Relaxed point defects in Mg3CdS4 (P-43m)

Each is one defect in a periodic cell, named by the atoms that it adds and removes. Nearby atoms may have rearranged, and its site needn't be the most stable one. Unless it was free, the lattice is the bulk crystal's, which may come from another functional.

Sb in place of one S atom (Cd6Mg18S23Sb, charge +1), loosely relaxed in r2SCAN:
48
Lattice="-5.7138 -5.7138 5.7138 -5.7138 5.7138 5.7138 -5.7138 0 -11.4276" pbc="T T T"
S -7.206 -1.452 -9.883
S -7.366 1.396 -7.108
Mg -8.364 -2.542 -5.977
Cd -5.562 0.106 -5.841
Mg -8.692 2.86 -5.673
Cd -11.573 -5.482 -5.494
S -6.933 -1.402 -4.361
S -9.987 1.394 -4.235
Sb -9.583 -4.009 -3.989
Mg -8.502 -0.119 -3.041
Mg -11.989 -2.862 -2.895
Mg -2.809 -0.007 -2.881
Mg -5.661 2.715 -2.884
Mg -11.354 2.876 -2.894
S -9.794 -2.139 -2.154
S -12.851 1.485 -1.553
S -7.218 1.358 -1.542
S -4.184 -1.404 -1.436
S -9.892 4.141 -1.417
S -15.776 -1.32 -1.276
Mg -8.467 -2.978 -0.137
Cd -5.71 0.016 0.008
Mg -8.492 2.762 0.012
Cd -11.797 0.339 0.345
S -9.849 -4.235 1.401
S -12.833 -1.605 1.445
S -7.253 -1.465 1.364
S -9.914 1.439 1.48
S -4.315 1.541 1.492
S -7.155 4.215 1.468
Mg -5.81 -2.825 2.811
Mg -2.987 0.005 2.813
Mg -8.567 -0.055 2.867
Mg -11.303 2.914 2.873
Mg -5.731 2.921 2.968
Mg -13.969 -0.253 3.144
S -7.228 -4.199 4.248
S -10.014 -1.507 4.184
S -4.368 -1.413 4.187
S -12.62 1.407 4.295
S -7.228 1.472 4.251
Mg -8.681 -2.857 5.663
Cd -5.793 0.002 5.728
Mg -8.561 2.88 5.738
Cd -11.274 -0.065 5.835
S -7.426 -1.36 7.131
S -9.961 1.547 7.236
Mg -8.706 0.058 8.655

Sb in place of one S atom (Cd6Mg18S23Sb, charge +3), loosely relaxed in r2SCAN:
48
Lattice="-5.7138 -5.7138 5.7138 -5.7138 5.7138 5.7138 -5.7138 0 -11.4276" pbc="T T T"
S -7.411 1.392 -7.085
Cd -5.537 0.169 -5.931
Mg -8.348 -2.561 -5.753
Mg -8.778 2.808 -5.667
S -6.914 -1.24 -4.343
S -10.065 1.428 -4.211
Sb -9.418 -3.697 -3.263
Mg -8.427 0.117 -3.029
Mg -2.846 0.009 -2.919
Mg -11.47 2.823 -2.857
Mg -12.058 -2.557 -2.455
S -7.342 -4.176 -1.859
S -9.839 -1.615 -1.825
S -4.193 -1.442 -1.498
S -12.976 1.482 -1.465
S -7.131 1.527 -1.541
S -9.968 4.075 -1.413
Cd -5.672 0.037 -0.078
Mg -8.472 -2.784 -0.037
Mg -8.563 2.702 0.034
Cd -11.649 0.216 0.167
S -9.79 -4.223 1.32
S -12.809 -1.642 1.331
S -7.14 -1.414 1.398
S -4.277 1.477 1.447
S -7.218 4.198 1.432
S -1.538 -1.495 1.526
S -9.936 1.368 1.482
Mg -11.281 -2.994 2.733
Mg -11.281 2.987 2.71
Mg -5.762 -2.82 2.846
Mg -2.994 -0.027 2.841
Mg -5.737 2.806 2.844
Mg -8.507 -0.035 2.875
Mg -13.752 -0.758 3.318
S -7.226 -4.209 4.22
S -9.989 -1.494 4.165
S -4.3 -1.508 4.281
S -7.196 1.47 4.256
Cd -6.091 5.426 5.454
Mg -8.627 -2.876 5.707
Cd -5.754 -0.019 5.705
Mg -8.598 2.84 5.692
Cd -11.214 -0.251 5.909
S -10.054 1.524 7.136
S -7.324 -1.4 7.164
Mg -8.696 0.094 8.548
S -9.998 -1.443 9.947

Sb in place of one S atom (Cd6Mg18S23Sb, charge +2, atomic moments summing to 0.5 μB), loosely relaxed in r2SCAN:
48
Lattice="-5.7138 -5.7138 5.7138 -5.7138 5.7138 5.7138 -5.7138 0 -11.4276" pbc="T T T"
S -7.191 -1.491 -9.89
S -9.967 4.247 -7.147
S -7.361 1.381 -7.048
Mg -8.396 -2.505 -5.898
Cd -5.557 0.093 -5.795
Mg -8.728 2.8 -5.614
S -6.945 -1.399 -4.298
S -10.026 1.375 -4.184
Sb -9.664 -3.775 -3.729
Mg -8.456 -0.029 -2.985
Mg -2.823 0.027 -2.93
Mg -5.654 2.79 -2.896
Mg -11.415 2.808 -2.834
Mg -12.076 -2.588 -2.536
S -9.796 -1.923 -1.955
S -4.13 -1.42 -1.471
S -7.159 1.425 -1.53
S -12.958 1.474 -1.479
S -9.961 4.089 -1.378
Mg -8.426 -2.936 -0.083
Cd -5.669 -0.002 -0.054
Mg -8.485 2.758 0.021
Cd -11.748 0.319 0.329
S -9.86 -4.189 1.391
S -7.185 -1.447 1.368
S -4.264 1.491 1.434
S -7.154 4.237 1.445
S -12.91 -1.551 1.452
S -9.888 1.411 1.476
Mg -5.751 -2.812 2.788
Mg -2.939 0.023 2.803
Mg -5.721 2.832 2.84
Mg -8.519 -0.058 2.864
Mg -11.259 2.906 2.854
Mg -14.09 -0.303 3.178
S -7.186 -4.19 4.219
S -9.952 -1.506 4.185
S -4.323 -1.412 4.171
S -12.712 1.423 4.19
S -7.188 1.472 4.237
Cd -6.043 5.475 5.477
Mg -8.625 -2.859 5.686
Cd -11.324 -0.077 5.729
Cd -5.755 -0.01 5.7
Mg -8.567 2.832 5.716
S -7.354 -1.368 7.146
S -10.008 1.517 7.159
Mg -8.712 0.081 8.566

Sb in place of one S atom (Cd12Mg36S47Sb, charge -1), relaxed in r2SCAN:
96
Lattice="5.7138 11.4276 5.7138 5.7138 5.7138 -11.4276 -5.7138 11.4276 -5.7138" pbc="T T T"
Sb 1.531 18.692 -15.604
Mg 2.86 11.452 -14.277
Mg -0.001 14.322 -14.287
Mg 2.855 22.848 -14.282
Mg 2.986 17.011 -14.148
S 4.264 12.887 -12.872
S 4.236 24.337 -12.902
S 1.48 15.6 -12.81
S 4.32 18.62 -12.816
Cd 0.022 17.192 -11.483
Cd 5.712 5.733 -11.423
Mg 2.878 8.588 -11.422
Cd 5.734 11.398 -11.401
Cd 0.008 11.458 -11.424
Mg 2.895 14.258 -11.386
Cd 5.764 17.154 -11.373
Mg 2.86 20.022 -11.443
Cd 5.715 22.888 -11.422
S 1.472 12.921 -9.952
S -1.444 15.718 -9.989
S 1.479 18.639 -9.962
S 4.249 21.412 -9.95
S 7.187 24.345 -9.95
S 4.152 10.063 -9.937
S 7.191 12.909 -9.947
S 4.265 15.68 -9.934
S 7.208 18.639 -9.929
Mg 2.879 5.734 -8.571
Mg 0.003 8.598 -8.559
Mg 0.036 14.346 -8.616
Mg 5.719 14.285 -8.552
Mg 8.573 17.146 -8.564
Mg 2.878 17.177 -8.581
Mg 5.728 20.031 -8.567
Mg 2.868 22.884 -8.563
Mg -2.864 11.448 -8.545
Mg 2.805 11.485 -8.524
Mg 5.572 8.731 -8.431
S -1.394 12.939 -7.273
S 1.433 10.004 -7.152
S 4.225 12.939 -7.154
S 1.497 15.711 -7.197
S 7.177 15.679 -7.175
S 4.261 18.641 -7.181
S 9.908 18.635 -7.228
S 1.478 21.418 -7.174
S 7.186 21.414 -7.173
S 4.248 24.347 -7.174
S 4.149 7.226 -7.1
S 7.168 10.068 -7.086
Mg -2.727 14.443 -5.851
Mg 2.863 2.884 -5.706
Cd -0.002 5.745 -5.702
Mg -2.865 8.609 -5.709
Mg 2.806 8.633 -5.67
Cd -0.063 11.478 -5.687
Mg 2.843 14.325 -5.691
Mg 8.561 14.284 -5.703
Cd 0.063 17.219 -5.731
Cd 5.73 17.17 -5.702
Mg 2.886 20.043 -5.711
Cd 5.693 11.506 -5.645
S -1.379 15.78 -4.257
S 1.469 7.208 -4.236
S -1.39 9.887 -4.228
S 4.227 9.998 -4.212
S 1.46 12.926 -4.231
S 7.177 12.942 -4.192
S 9.906 15.639 -4.235
S 4.249 15.704 -4.231
S 7.188 18.64 -4.232
S 1.517 18.656 -4.249
S 4.26 21.421 -4.238
Mg 2.896 5.771 -2.904
Mg 5.732 8.611 -2.866
Mg -0.022 14.308 -2.851
Mg 0.006 19.998 -2.863
Mg -0.002 2.874 -2.833
Mg 0.035 8.545 -2.813
Mg 2.842 11.463 -2.832
Mg 5.713 14.33 -2.823
Mg 2.859 17.17 -2.843
S 1.482 4.349 -1.558
S 4.268 7.225 -1.485
S 4.241 12.927 -1.451
S 1.471 15.698 -1.462
S 4.247 18.634 -1.462
S 1.473 21.354 -1.517
S 1.488 9.967 -1.445
S 7.185 15.708 -1.448
Mg 2.871 8.571 0.009
Cd 5.72 11.457 0.019
Mg 2.854 14.317 0.016
S 4.248 9.965 1.466
S 7.19 12.926 1.478
S 4.248 15.7 1.474

Sb in place of one S atom (Cd12Mg36S47Sb, atomic moments summing to 0.5 μB), relaxed in r2SCAN:
96
Lattice="5.7138 11.4276 5.7138 5.7138 5.7138 -11.4276 -5.7138 11.4276 -5.7138" pbc="T T T"
Sb 1.455 18.589 -15.523
Mg 0.017 14.325 -14.31
S 1.498 15.64 -12.854
S 4.356 18.639 -12.783
Cd 5.723 11.395 -11.407
Mg 2.882 14.244 -11.409
Cd 5.782 17.114 -11.352
Cd 0.016 17.158 -11.447
Mg 2.85 20.011 -11.416
S 4.167 10.017 -9.95
S 1.472 12.893 -9.976
S -1.456 15.673 -9.978
S 1.474 18.611 -9.956
S 4.242 21.412 -9.959
S 4.256 15.65 -9.948
Mg 0.006 8.59 -8.584
Mg 8.551 11.409 -8.57
Mg 0.045 14.307 -8.627
Mg 5.716 14.262 -8.558
Mg 2.866 17.137 -8.58
Mg 5.707 20.015 -8.582
Mg 2.862 22.874 -8.568
Mg 2.812 11.461 -8.545
Mg 5.479 8.709 -8.361
S -1.372 12.851 -7.292
S 1.46 9.964 -7.17
S 4.232 12.903 -7.165
S 1.474 15.675 -7.189
S 7.183 15.668 -7.19
S 4.247 18.613 -7.202
S 1.468 21.397 -7.191
S 7.171 21.409 -7.207
S 4.252 24.361 -7.209
S 4.124 7.169 -7.076
S 7.156 10.013 -7.119
Mg -2.7 14.318 -5.934
Cd 0 5.742 -5.743
Mg -2.857 8.6 -5.716
Cd 0 11.435 -5.688
Cd 5.706 11.484 -5.653
Mg 2.855 14.3 -5.705
Mg 8.583 14.293 -5.719
Cd 0.01 17.142 -5.714
Cd 5.719 17.154 -5.727
Mg 2.862 20.001 -5.735
Mg 8.549 20.026 -5.728
Cd 5.705 22.878 -5.742
Mg 2.793 8.602 -5.645
S -1.481 15.653 -4.262
S 9.979 15.71 -4.286
S 1.48 18.608 -4.268
S 7.184 18.623 -4.258
S 4.256 21.387 -4.281
S 1.466 7.157 -4.221
S -1.384 9.887 -4.229
S 4.236 9.975 -4.221
S 1.471 12.908 -4.233
S 7.195 12.938 -4.22
S 4.248 15.69 -4.249
Mg 2.88 5.711 -2.881
Mg 5.717 8.573 -2.86
Mg 8.569 17.149 -2.878
Mg 2.868 17.163 -2.86
Mg -0.001 19.976 -2.882
Mg 2.857 22.838 -2.894
Mg 0.038 8.514 -2.819
Mg 2.848 11.435 -2.835
Mg 0.01 14.297 -2.846
Mg 5.707 14.308 -2.85
Mg -2.588 11.292 -2.648
S 1.469 4.259 -1.509
S -1.458 7.156 -1.457
S 4.254 7.172 -1.477
S 1.481 9.943 -1.451
S 4.24 12.91 -1.47
S 1.474 15.705 -1.477
S 7.181 15.688 -1.477
S -1.479 18.606 -1.488
S 4.244 18.645 -1.484
S 1.47 21.362 -1.524
Mg 2.869 8.548 0
Cd 5.711 11.434 -0.006
Mg 2.855 14.308 -0.011
Mg 8.572 14.297 -0.017
Cd 0.001 17.164 0.001
S 4.243 15.705 1.438
S 1.472 7.172 1.469
S 4.247 9.951 1.456
S 1.491 12.927 1.481
S 7.189 12.904 1.454
S 1.475 18.636 1.46
Mg 2.835 11.411 2.824
Mg 5.707 14.305 2.81
Mg 2.855 17.156 2.84
S 4.156 12.963 4.138
Cd 5.646 11.487 5.521
